Relaxed point defects in Li2TaNbO6 (R3)

Each is one defect in a periodic cell, named by the atoms that it adds and removes. Nearby atoms may have rearranged, and its site needn't be the most stable one. Unless it was free, the lattice is the bulk crystal's, which may come from another functional.

One Ta vacancy (Li16Nb8O48Ta7, net moment 1 μB), relaxed in r2SCAN:
79
Lattice="5.1363 8.8963 0 5.1363 -8.8963 0 0 5.9309 -9.2268" pbc="T T T"
Ta 2.546 7.33 -8.627
Ta 7.753 7.4 -8.641
Ta 5.11 11.889 -8.629
O 4.226 -1.702 -7.655
O 1.651 2.72 -7.689
O 6.567 2.703 -7.651
O 1.558 6.039 -7.66
O 6.661 6.081 -7.694
O 4.241 7.057 -7.683
O 7.143 8.976 -7.673
O 4.06 10.566 -7.673
O 7.13 -0.028 -7.635
O 4.55 1.661 -7.61
O 5.206 2.813 -7.642
O 9.603 4.479 -7.649
Li 5.127 8.921 -7.165
Li 7.634 4.453 -6.997
Li 5.268 -0.104 -6.93
Li 2.357 4.393 -6.873
Nb 5.106 -2.976 -6.262
Nb 7.764 1.365 -6.222
Nb 2.469 1.47 -6.238
Nb 5.238 6.091 -6.204
O 5.774 -1.449 -5.368
O 3.584 0.196 -5.385
O 6.083 1.246 -5.364
O 3.231 3.025 -5.449
O 8.315 2.983 -5.396
O 1.007 4.596 -5.373
O 6.13 4.594 -5.449
O 3.548 5.671 -5.441
O 8.604 5.72 -5.363
O 3.618 8.964 -5.355
O 5.897 7.531 -5.33
O 6.019 10.205 -5.343
Li 5.143 2.96 -4.679
Li 2.632 -1.459 -4.558
Li 10.239 2.99 -4.6
Li 2.573 7.362 -4.604
Ta 5.144 -0.017 -3.963
Ta 2.572 4.429 -3.988
Ta 7.697 4.437 -3.982
Ta 5.138 8.904 -3.869
O 4.187 -4.695 -3.072
O 7.116 -2.926 -3.091
O 4.12 -1.32 -3.065
O 1.666 -0.158 -3.051
O 6.82 -0.196 -3.105
O 4.493 1.512 -3.053
O 9.57 1.521 -3.058
O 1.586 3.071 -3.128
O 6.687 3.115 -3.08
O 4.222 4.221 -3.074
O 7.013 5.973 -3.111
O 4.185 7.53 -3.061
Li 2.583 1.455 -2.393
Li 7.696 1.49 -2.4
Li 5.12 5.923 -2.384
Li 5.123 -2.972 -1.883
Nb 5.125 2.965 -1.668
Nb 5.176 -5.897 -1.642
Nb 2.59 -1.561 -1.634
Nb 7.641 -1.496 -1.638
O 5.921 -4.484 -0.888
O 3.443 -2.887 -0.828
O 6.061 -1.548 -0.838
O 3.25 -0.006 -0.703
O 8.374 0.06 -0.735
O 1.026 1.594 -0.736
O 6.164 1.664 -0.747
O 3.513 2.719 -0.723
O 8.647 2.774 -0.69
O 5.76 4.482 -0.739
O 3.542 6.07 -0.703
O 6.015 7.201 -0.738
Li 5.181 0.023 -0.162
Li 7.72 4.469 -0.091
Li 5.137 8.879 -0.084
Li 7.631 -4.438 -0.04
